Relaxed structures from a DFT study of the reaction O-HfCl3* + H2O → O-HfCl2(OH)* + HCl (co-reactant's ligand exchange; following O-H* + HfCl4 → O-HfCl3* + HCl; the grafted Hf is bonded to one O and two OH of the surface) on hydroxylated hexagonal La2O3(0001), with 10.0 OH per nm²

They can include metastable forms and reference structures, such as a clean host or a free molecule. Learned potentials proposed many of the starting structures, and made any amorphous part.

A slab (Cl3H13HfLa36O61), relaxed in r2SCAN+rVV10 with the first 45 atoms held:
114
Lattice="11.7859 0 0 -5.893 10.2069 0 0 0 27.5" pbc="T T F"
O 1.963 1.134 6
O 5.891 1.134 6
O 9.82 1.134 6
O -0.001 4.536 6
O 3.927 4.536 6
O 7.856 4.536 6
O -1.966 7.938 6
O 1.963 7.938 6
O 5.891 7.938 6
La -0.001 2.267 6.603
La 3.928 2.267 6.603
La 7.856 2.267 6.603
La -1.965 5.67 6.603
La 1.963 5.67 6.603
La 5.892 5.67 6.603
La -3.93 9.072 6.603
La -0.001 9.072 6.603
La 3.928 9.072 6.603
O 3.926 0 8.106
O 7.855 0 8.106
O 11.784 0 8.106
O 1.962 3.402 8.106
O 5.891 3.402 8.106
O 9.82 3.402 8.106
O -0.002 6.805 8.106
O 3.926 6.805 8.106
O 7.855 6.805 8.106
La 1.96 1.131 9.585
La 5.888 1.131 9.585
La 9.817 1.131 9.585
La -0.005 4.533 9.585
La 3.924 4.533 9.585
La 7.853 4.533 9.585
La -1.969 7.936 9.585
La 1.96 7.936 9.585
La 5.888 7.936 9.585
O -0.004 2.265 10.241
O 3.924 2.265 10.241
O 7.853 2.265 10.241
O -1.968 5.668 10.241
O 1.96 5.668 10.241
O 5.889 5.668 10.241
O -3.933 9.07 10.241
O -0.004 9.07 10.241
O 3.924 9.07 10.241
O 1.893 1.129 12.014
O 5.886 1.067 12.005
O 7.762 4.565 12.047
O 5.876 7.931 11.969
O 9.889 1.217 12.072
O 3.951 4.58 12.149
O 1.953 7.919 12.089
O -1.889 7.865 12.214
O 0.013 4.538 12.265
La 0.037 9.096 12.644
La 3.889 2.198 12.687
La 7.84 2.242 12.716
La -2.069 5.573 12.742
La 5.892 5.769 12.738
La -3.975 9.071 12.724
La 3.978 9.141 12.747
La 0.043 2.223 12.832
La 2.029 5.676 12.768
O 5.767 2.788 14.229
O 6.023 9.861 14.199
O 2.425 3.073 14.339
O -4.024 7.116 14.32
O 4.003 7.39 14.349
O 3.688 0.131 14.389
O 8.114 0.377 14.433
O 9.043 3.338 14.449
H 5.923 3.66 14.674
O 0.175 8.68 14.978
O -1.601 5.817 15.052
O 5.872 5.217 15.199
O 1.811 5.769 15.163
O -0.132 2.305 15.38
La -1.959 8.007 15.575
La 5.84 7.884 15.696
La 5.882 0.794 15.753
La 1.913 1.25 15.816
La 3.712 4.47 15.845
La 9.563 1.501 15.921
La 8.058 4.841 15.951
La 2.104 7.943 16.063
La 0.035 4.608 16.174
O 7.387 2.512 16.743
O -4.02 9.13 16.675
O 4.174 2.192 16.762
O 4.189 9.441 16.832
O 1.891 3.596 17.319
O 4.067 6.471 17.264
O 0.155 6.83 17.278
O -1.921 3.748 17.431
O 1.211 9.803 17.494
O -3.029 6.892 17.646
O -1.579 9.5 17.599
H 3.974 2.023 17.692
H 7.135 2.673 17.659
H 5.581 5.567 17.831
H 4.434 9.297 17.756
H -0.721 9.382 18.042
O 6.415 5.122 18.105
H 2.011 3.273 18.216
H -2.399 6.422 18.21
H 3.996 6.748 18.184
H -0.009 7.126 18.18
H 1.663 10.139 18.271
H -2.071 3.638 18.374
Hf -3.367 8.845 18.493
H 6.75 5.72 18.788
Cl 1.985 0.988 19.094
Cl 6.155 8.109 19.27
Cl -1.978 7.985 20.33

A slab (Cl3H13HfLa36O61), relaxed in r2SCAN+rVV10 with the first 45 atoms held:
114
Lattice="11.7859 0 0 -5.893 10.2069 0 0 0 27.5" pbc="T T F"
O 1.963 1.134 6
O 5.891 1.134 6
O 9.82 1.134 6
O -0.001 4.536 6
O 3.927 4.536 6
O 7.856 4.536 6
O -1.966 7.938 6
O 1.963 7.938 6
O 5.891 7.938 6
La -0.001 2.267 6.603
La 3.928 2.267 6.603
La 7.856 2.267 6.603
La -1.965 5.67 6.603
La 1.963 5.67 6.603
La 5.892 5.67 6.603
La -3.93 9.072 6.603
La -0.001 9.072 6.603
La 3.928 9.072 6.603
O 3.926 0 8.106
O 7.855 0 8.106
O 11.784 0 8.106
O 1.962 3.402 8.106
O 5.891 3.402 8.106
O 9.82 3.402 8.106
O -0.002 6.805 8.106
O 3.926 6.805 8.106
O 7.855 6.805 8.106
La 1.96 1.131 9.585
La 5.888 1.131 9.585
La 9.817 1.131 9.585
La -0.005 4.533 9.585
La 3.924 4.533 9.585
La 7.853 4.533 9.585
La -1.969 7.936 9.585
La 1.96 7.936 9.585
La 5.888 7.936 9.585
O -0.004 2.265 10.241
O 3.924 2.265 10.241
O 7.853 2.265 10.241
O -1.968 5.668 10.241
O 1.96 5.668 10.241
O 5.889 5.668 10.241
O -3.933 9.07 10.241
O -0.004 9.07 10.241
O 3.924 9.07 10.241
O 1.893 1.135 12.027
O 5.883 1.067 12.009
O 5.885 7.928 11.954
O 9.887 1.207 12.064
O 3.964 4.57 12.128
O 7.767 4.562 12.05
O 1.943 7.912 12.087
O -1.903 7.88 12.227
O 0.015 4.544 12.266
La 0.039 9.094 12.644
La 3.894 2.208 12.693
La 7.843 2.239 12.704
La -2.069 5.576 12.738
La 5.887 5.773 12.747
La -3.998 9.074 12.729
La 3.973 9.12 12.743
La 0.031 2.231 12.813
La 2.052 5.676 12.773
O 5.803 2.8 14.235
O 5.929 9.836 14.194
O -4.048 7.129 14.306
O 4.044 7.261 14.259
O 3.672 0.174 14.422
O 8.112 0.336 14.418
O 2.483 3.116 14.365
O 9.096 3.313 14.416
H 5.931 3.668 14.698
O 0.124 8.698 14.982
O -1.628 5.808 15.057
O 1.778 5.801 15.158
O -0.067 2.31 15.339
O 5.913 5.204 15.271
La -1.994 8.003 15.569
La 5.885 0.802 15.746
La 5.807 7.854 15.693
La 1.966 1.288 15.839
La 9.643 1.45 15.843
La 3.723 4.535 15.87
La 8.091 4.779 15.955
La 2.05 7.949 16.086
La 0.038 4.606 16.153
O 7.472 2.429 16.732
O -4.064 9.131 16.661
O 4.241 2.251 16.824
O 4.145 9.434 16.833
O 3.892 6.56 17.199
O 1.894 3.583 17.319
O 0.094 6.833 17.262
O -1.871 3.67 17.405
O 1.103 9.766 17.54
O -3.078 6.873 17.619
O -1.645 9.505 17.607
H 4.005 2.039 17.736
H 7.439 2.488 17.692
H 4.361 9.245 17.755
H -0.771 9.41 18.03
H 4.148 6.736 18.11
H 1.972 3.288 18.231
H -2.471 6.401 18.207
H -0.058 7.134 18.165
H -2.069 3.607 18.343
H 1.608 10.105 18.283
O 6.883 4.837 18.413
Hf -3.416 8.827 18.472
H 6.069 4.395 18.673
H 6.806 5.743 18.766
Cl 1.851 0.934 19.109
Cl 6.113 7.905 19.181
Cl -2.065 7.963 20.334

A slab (Cl3H13HfLa36O61), relaxed in r2SCAN+rVV10 with the first 45 atoms held:
114
Lattice="11.7859 0 0 -5.893 10.2069 0 0 0 27.5" pbc="T T F"
O 1.963 1.134 6
O 5.892 1.134 6
O 9.82 1.134 6
O -0.001 4.536 6
O 3.927 4.536 6
O 7.856 4.536 6
O -1.966 7.938 6
O 1.963 7.938 6
O 5.892 7.938 6
La -0.001 2.267 6.603
La 3.928 2.267 6.603
La 7.856 2.267 6.603
La -1.965 5.67 6.603
La 1.963 5.67 6.603
La 5.892 5.67 6.603
La -3.93 9.072 6.603
La -0.001 9.072 6.603
La 3.928 9.072 6.603
O 3.926 0 8.106
O 7.855 0 8.106
O 11.784 0 8.106
O 1.962 3.402 8.106
O 5.891 3.402 8.106
O 9.82 3.402 8.106
O -0.002 6.805 8.106
O 3.926 6.805 8.106
O 7.855 6.805 8.106
La 1.96 1.131 9.585
La 5.888 1.131 9.585
La 9.817 1.131 9.585
La -0.005 4.533 9.585
La 3.924 4.533 9.585
La 7.853 4.533 9.585
La -1.969 7.936 9.585
La 1.96 7.936 9.585
La 5.888 7.936 9.585
O -0.004 2.265 10.241
O 3.924 2.265 10.241
O 7.853 2.265 10.241
O -1.968 5.668 10.241
O 1.96 5.668 10.241
O 5.889 5.668 10.241
O -3.933 9.07 10.241
O -0.004 9.07 10.241
O 3.924 9.07 10.241
O 5.89 7.93 11.943
O 1.884 1.144 12.044
O 5.886 1.072 12.012
O 9.888 1.179 12.057
O 3.977 4.551 12.091
O 7.79 4.569 12.056
O 1.918 7.885 12.09
O 0.017 4.551 12.247
O -1.927 7.919 12.226
La 3.902 2.21 12.696
La 7.859 2.243 12.679
La -2.053 5.604 12.719
La 5.88 5.768 12.741
La -4.026 9.084 12.732
La 0.047 9.103 12.666
La 3.946 9.067 12.723
La 0.01 2.253 12.795
La 2.076 5.655 12.785
O 5.869 2.855 14.228
O 4.091 7.056 14.166
O 5.722 9.85 14.218
O 8.045 0.272 14.309
O -4.09 7.161 14.27
O 3.666 0.211 14.445
O 2.532 3.179 14.354
O 9.241 3.284 14.351
H 5.94 3.704 14.74
O 0.059 8.729 15.028
O -1.662 5.848 15.05
O 1.685 5.826 15.181
O 0.006 2.342 15.359
O 5.969 5.202 15.413
La 9.797 1.209 15.632
La -2.063 8.04 15.594
La 5.944 0.835 15.74
La 5.781 7.768 15.715
La 2.04 1.363 15.89
La 3.717 4.597 15.866
La 8.158 4.687 15.888
La -0.014 4.616 16.16
La 1.922 7.917 16.196
O -4.192 9.226 16.618
O 7.745 2.359 16.685
O 4.017 9.275 16.73
O 4.295 2.305 16.798
O 3.817 6.536 17.237
O 1.891 3.631 17.314
O -0.021 6.854 17.3
O -3.475 6.909 17.49
H 7.842 2.259 17.639
O -1.816 9.505 17.648
O 1.03 9.81 17.567
H 4.152 2.167 17.743
H 4.241 9.224 17.67
O -1.967 4.271 17.778
H 4.138 6.734 18.124
H -0.968 9.431 18.117
O 10.19 1.71 18.191
H 10.094 2.709 18.198
H 2.014 3.402 18.24
H -3.043 6.352 18.153
H -0.271 7.095 18.199
H 1.605 10.165 18.251
Hf -3.644 8.845 18.442
H -1.829 4.738 18.61
H -0.797 1.486 18.687
Cl 1.755 0.996 19.121
Cl 5.857 8.179 19.182
Cl -2.3 7.718 20.183

A slab (Cl2H12HfLa36O61), relaxed in r2SCAN+rVV10 with the first 45 atoms held:
112
Lattice="11.7859 0 0 -5.893 10.2069 0 0 0 27.5" pbc="T T F"
O 1.963 1.134 6
O 5.891 1.134 6
O 9.82 1.134 6
O -0.001 4.536 6
O 3.927 4.536 6
O 7.856 4.536 6
O -1.966 7.938 6
O 1.963 7.938 6
O 5.891 7.938 6
La -0.001 2.267 6.603
La 3.928 2.267 6.603
La 7.856 2.267 6.603
La -1.965 5.67 6.603
La 1.963 5.67 6.603
La 5.892 5.67 6.603
La -3.93 9.072 6.603
La -0.001 9.072 6.603
La 3.928 9.072 6.603
O 3.926 0 8.106
O 7.855 0 8.106
O 11.784 0 8.106
O 1.962 3.402 8.106
O 5.891 3.402 8.106
O 9.82 3.402 8.106
O -0.002 6.805 8.106
O 3.926 6.805 8.106
O 7.855 6.805 8.106
La 1.96 1.131 9.585
La 5.888 1.131 9.585
La 9.817 1.131 9.585
La -0.005 4.533 9.585
La 3.924 4.533 9.585
La 7.853 4.533 9.585
La -1.969 7.936 9.585
La 1.96 7.936 9.585
La 5.888 7.936 9.585
O -0.004 2.265 10.241
O 3.924 2.265 10.241
O 7.853 2.265 10.241
O -1.968 5.668 10.241
O 1.96 5.668 10.241
O 5.889 5.668 10.241
O -3.933 9.07 10.241
O -0.004 9.07 10.241
O 3.924 9.07 10.241
O 1.894 1.134 12.029
O 5.879 1.077 12.011
O 7.768 4.561 12.043
O 5.889 7.918 11.951
O 9.882 1.207 12.061
O 3.959 4.573 12.121
O 1.941 7.912 12.093
O -1.897 7.881 12.218
O 0.02 4.538 12.271
La 0.037 9.101 12.643
La 3.887 2.215 12.697
La 7.839 2.242 12.692
La -2.064 5.582 12.721
La 5.887 5.766 12.744
La -3.995 9.071 12.729
La 3.981 9.117 12.738
La 0.028 2.219 12.821
La 2.054 5.675 12.784
O 5.935 9.843 14.147
O 5.797 2.843 14.227
O 4.056 7.242 14.242
O -4.034 7.058 14.269
O 3.707 0.18 14.401
O 8.095 0.368 14.417
O 2.472 3.135 14.375
O 9.093 3.329 14.407
H 5.931 3.685 14.732
O -1.592 5.801 15.047
O 0.139 8.701 14.981
O 1.793 5.806 15.191
O -0.094 2.302 15.367
O 5.913 5.223 15.357
La -1.975 7.992 15.571
La 5.868 0.815 15.726
La 5.807 7.834 15.683
La 1.955 1.28 15.848
La 9.6 1.468 15.854
La 3.722 4.531 15.907
La 8.124 4.814 15.897
La 2.049 7.96 16.099
La 0.056 4.598 16.16
O -4.05 9.112 16.528
O 7.421 2.511 16.73
O 4.202 2.234 16.812
O 4.138 9.443 16.765
O 3.906 6.588 17.214
O 0.069 6.853 17.255
O 1.858 3.558 17.374
O -1.902 3.712 17.423
O 1.135 9.827 17.521
O -3.224 6.888 17.602
O -1.644 9.523 17.554
H 3.993 1.967 17.716
H 7.353 2.462 17.69
H 4.39 9.255 17.681
H -0.792 9.416 18.011
H 4.18 6.741 18.124
H 2.106 3.212 18.234
H -0.121 7.119 18.161
H -2.705 6.424 18.273
H 1.591 10.108 18.317
H -2.013 3.642 18.374
Hf -3.483 8.956 18.396
O 2.038 0.759 18.591
H 1.336 1.074 19.167
Cl 6.003 8.358 19.19
Cl -2.192 8.087 20.307

A slab (Cl2H12HfLa36O61), relaxed in r2SCAN+rVV10 with the first 45 atoms held:
112
Lattice="11.7859 0 0 -5.893 10.2069 0 0 0 27.5" pbc="T T F"
O 1.963 1.134 6
O 5.891 1.134 6
O 9.82 1.134 6
O -0.001 4.536 6
O 3.927 4.536 6
O 7.856 4.536 6
O -1.966 7.938 6
O 1.963 7.938 6
O 5.891 7.938 6
La -0.001 2.267 6.603
La 3.928 2.267 6.603
La 7.856 2.267 6.603
La -1.965 5.67 6.603
La 1.963 5.67 6.603
La 5.892 5.67 6.603
La -3.93 9.072 6.603
La -0.001 9.072 6.603
La 3.928 9.072 6.603
O 3.926 0 8.106
O 7.855 0 8.106
O 11.784 0 8.106
O 1.962 3.402 8.106
O 5.891 3.402 8.106
O 9.82 3.402 8.106
O -0.002 6.805 8.106
O 3.926 6.805 8.106
O 7.855 6.805 8.106
La 1.96 1.131 9.585
La 5.888 1.131 9.585
La 9.817 1.131 9.585
La -0.005 4.533 9.585
La 3.924 4.533 9.585
La 7.853 4.533 9.585
La -1.969 7.936 9.585
La 1.96 7.936 9.585
La 5.888 7.936 9.585
O -0.004 2.265 10.241
O 3.924 2.265 10.241
O 7.853 2.265 10.241
O -1.968 5.668 10.241
O 1.96 5.668 10.241
O 5.889 5.668 10.241
O -3.933 9.07 10.241
O -0.004 9.07 10.241
O 3.924 9.07 10.241
O 1.898 1.135 12.033
O 5.884 1.073 12.018
O 5.888 7.918 11.95
O 9.878 1.202 12.051
O 3.966 4.567 12.116
O 7.77 4.561 12.052
O 1.934 7.913 12.094
O -1.909 7.89 12.199
O 0.019 4.542 12.273
La 0.027 9.095 12.643
La 3.893 2.216 12.693
La 7.848 2.241 12.693
La -2.062 5.594 12.718
La 5.885 5.769 12.746
La -4.005 9.07 12.738
La 3.98 9.114 12.74
La 0.022 2.218 12.813
La 2.06 5.675 12.777
O 5.906 9.866 14.141
O 5.818 2.846 14.231
O 4.058 7.22 14.227
O -4.051 7.07 14.281
O 3.697 0.184 14.419
O 8.113 0.352 14.434
O 2.481 3.14 14.366
O 9.14 3.314 14.391
H 5.926 3.689 14.74
O -1.608 5.831 15.038
O 0.12 8.719 14.988
O 1.779 5.822 15.168
O -0.069 2.307 15.354
O 5.912 5.218 15.381
La -1.981 8.013 15.621
La 5.887 0.821 15.732
La 5.787 7.808 15.707
La 1.967 1.284 15.826
La 9.648 1.443 15.848
La 3.708 4.539 15.9
La 8.131 4.789 15.873
La 0.044 4.604 16.122
La 2.037 7.971 16.09
O -4.096 9.128 16.532
O 7.459 2.477 16.733
O 4.2 2.214 16.806
O 4.123 9.435 16.824
O 3.852 6.582 17.204
O 0.05 6.855 17.237
O 1.886 3.623 17.343
O -1.896 3.724 17.408
O 1.083 9.802 17.53
O -3.215 6.804 17.571
H 4.015 2.043 17.737
H 7.429 2.457 17.695
H 4.497 9.223 17.693
O -1.786 9.413 17.721
H 4.186 6.811 18.075
H -0.09 7.137 18.146
H 1.948 3.288 18.242
H -2.65 6.359 18.216
H -0.932 9.368 18.175
H 1.633 10.126 18.246
H -1.935 3.612 18.362
Hf -3.703 8.768 18.41
O 6.135 8.107 18.555
Cl 1.598 0.914 18.999
H 5.918 7.612 19.351
Cl -2.792 7.839 20.495

A slab (Cl2H12HfLa36O61), relaxed in r2SCAN+rVV10 with the first 45 atoms held:
112
Lattice="11.7859 0 0 -5.893 10.2069 0 0 0 27.5" pbc="T T F"
O 1.963 1.134 6
O 5.892 1.134 6
O 9.82 1.134 6
O -0.001 4.536 6
O 3.927 4.536 6
O 7.856 4.536 6
O -1.966 7.938 6
O 1.963 7.938 6
O 5.892 7.938 6
La -0.001 2.267 6.603
La 3.928 2.267 6.603
La 7.856 2.267 6.603
La -1.965 5.67 6.603
La 1.963 5.67 6.603
La 5.892 5.67 6.603
La -3.93 9.072 6.603
La -0.001 9.072 6.603
La 3.928 9.072 6.603
O 3.926 0 8.106
O 7.855 0 8.106
O 11.784 0 8.106
O 1.962 3.402 8.106
O 5.891 3.402 8.106
O 9.82 3.402 8.106
O -0.002 6.805 8.106
O 3.926 6.805 8.106
O 7.855 6.805 8.106
La 1.96 1.131 9.585
La 5.888 1.131 9.585
La 9.817 1.131 9.585
La -0.005 4.533 9.585
La 3.924 4.533 9.585
La 7.853 4.533 9.585
La -1.969 7.936 9.585
La 1.96 7.936 9.585
La 5.888 7.936 9.585
O -0.004 2.265 10.241
O 3.924 2.265 10.241
O 7.853 2.265 10.241
O -1.968 5.668 10.241
O 1.96 5.668 10.241
O 5.889 5.668 10.241
O -3.933 9.07 10.241
O -0.004 9.07 10.241
O 3.924 9.07 10.241
O 1.894 1.132 12.028
O 5.878 1.077 12.01
O 7.768 4.562 12.041
O 5.888 7.918 11.952
O 9.882 1.208 12.061
O 3.958 4.573 12.123
O 1.942 7.913 12.093
O -1.897 7.881 12.218
O 0.021 4.539 12.271
La 0.037 9.102 12.643
La 3.886 2.214 12.697
La 7.838 2.242 12.692
La -2.064 5.582 12.721
La 5.887 5.765 12.743
La -3.993 9.07 12.729
La 3.98 9.119 12.739
La 0.029 2.219 12.82
La 2.054 5.676 12.784
O 5.939 9.844 14.148
O 5.795 2.838 14.227
O 4.053 7.248 14.244
O -4.034 7.056 14.27
O 3.707 0.177 14.401
O 8.095 0.368 14.414
O 2.469 3.13 14.375
O 9.088 3.33 14.409
H 5.93 3.68 14.731
O -1.592 5.801 15.046
O 0.14 8.701 14.981
O 1.794 5.802 15.191
O -0.099 2.302 15.368
O 5.909 5.221 15.355
La -1.974 7.991 15.573
La 5.866 0.814 15.727
La 5.806 7.834 15.683
La 1.95 1.277 15.846
La 9.595 1.469 15.855
La 3.72 4.527 15.908
La 8.122 4.817 15.896
La 2.051 7.959 16.097
La 0.054 4.598 16.161
O -4.048 9.109 16.529
O 7.417 2.515 16.73
O 4.199 2.231 16.814
O 4.139 9.443 16.765
O 3.905 6.587 17.213
O 0.07 6.853 17.255
O 1.856 3.555 17.374
O -1.905 3.721 17.425
O 1.145 9.831 17.517
O -3.223 6.887 17.604
O -1.644 9.523 17.557
H 3.988 1.964 17.718
H 7.343 2.466 17.689
H 4.388 9.255 17.682
H -0.795 9.416 18.02
H 4.177 6.74 18.124
H 2.102 3.203 18.233
H -0.119 7.119 18.161
H -2.704 6.421 18.274
H 1.612 10.113 18.306
H -2.014 3.642 18.376
Hf -3.485 8.955 18.397
O 2.032 0.757 18.59
H 1.332 1.071 19.169
Cl 6.001 8.354 19.19
Cl -2.196 8.09 20.312

A slab (Cl2H12HfLa36O61), relaxed in r2SCAN+rVV10 with the first 45 atoms held:
112
Lattice="11.7859 0 0 -5.893 10.2069 0 0 0 27.5" pbc="T T F"
O 1.963 1.134 6
O 5.892 1.134 6
O 9.82 1.134 6
O -0.001 4.536 6
O 3.927 4.536 6
O 7.856 4.536 6
O -1.966 7.938 6
O 1.963 7.938 6
O 5.892 7.938 6
La -0.001 2.267 6.603
La 3.928 2.267 6.603
La 7.856 2.267 6.603
La -1.965 5.67 6.603
La 1.963 5.67 6.603
La 5.892 5.67 6.603
La -3.93 9.072 6.603
La -0.001 9.072 6.603
La 3.928 9.072 6.603
O 3.926 0 8.106
O 7.855 0 8.106
O 11.784 0 8.106
O 1.962 3.402 8.106
O 5.891 3.402 8.106
O 9.82 3.402 8.106
O -0.002 6.805 8.106
O 3.926 6.805 8.106
O 7.855 6.805 8.106
La 1.96 1.131 9.585
La 5.888 1.131 9.585
La 9.817 1.131 9.585
La -0.005 4.533 9.585
La 3.924 4.533 9.585
La 7.853 4.533 9.585
La -1.969 7.936 9.585
La 1.96 7.936 9.585
La 5.888 7.936 9.585
O -0.004 2.265 10.241
O 3.924 2.265 10.241
O 7.853 2.265 10.241
O -1.968 5.668 10.241
O 1.96 5.668 10.241
O 5.889 5.668 10.241
O -3.933 9.07 10.241
O -0.004 9.07 10.241
O 3.924 9.07 10.241
O 1.894 1.134 12.029
O 5.879 1.077 12.012
O 7.769 4.562 12.042
O 5.889 7.919 11.95
O 9.881 1.207 12.06
O 3.959 4.572 12.12
O 1.942 7.913 12.093
O -1.898 7.882 12.218
O 0.02 4.538 12.271
La 0.038 9.101 12.643
La 3.887 2.215 12.697
La 7.839 2.243 12.693
La -2.064 5.582 12.72
La 5.886 5.766 12.743
La -3.995 9.071 12.729
La 3.981 9.117 12.738
La 0.028 2.218 12.821
La 2.054 5.674 12.783
O 5.933 9.844 14.145
O 5.797 2.845 14.227
O 4.059 7.237 14.238
O -4.035 7.059 14.27
O 3.707 0.182 14.404
O 8.095 0.369 14.416
O 2.47 3.137 14.374
O 9.095 3.329 14.407
H 5.931 3.686 14.733
O -1.592 5.803 15.045
O 0.138 8.703 14.981
O 1.792 5.808 15.188
O -0.095 2.301 15.368
O 5.913 5.223 15.36
La -1.976 7.994 15.572
La 5.867 0.817 15.727
La 5.806 7.832 15.683
La 1.955 1.282 15.849
La 9.598 1.468 15.855
La 3.721 4.533 15.904
La 8.125 4.816 15.896
La 2.047 7.962 16.1
La 0.055 4.598 16.156
O -4.051 9.114 16.528
O 7.421 2.513 16.731
O 4.203 2.238 16.813
O 4.136 9.442 16.764
O 3.903 6.589 17.212
O 0.068 6.853 17.253
O 1.858 3.559 17.371
O -1.902 3.718 17.422
O 1.137 9.829 17.519
O -3.227 6.889 17.601
O -1.646 9.525 17.556
H 3.993 1.974 17.718
H 7.35 2.466 17.69
H 4.386 9.253 17.68
H -0.795 9.418 18.017
H 4.179 6.742 18.122
H 2.105 3.218 18.235
H -0.122 7.117 18.16
H -2.709 6.424 18.273
H 1.604 10.114 18.308
H -2.016 3.647 18.374
Hf -3.486 8.957 18.396
O 2.037 0.76 18.593
H 1.335 1.077 19.167
Cl 5.999 8.357 19.187
Cl -2.2 8.083 20.309
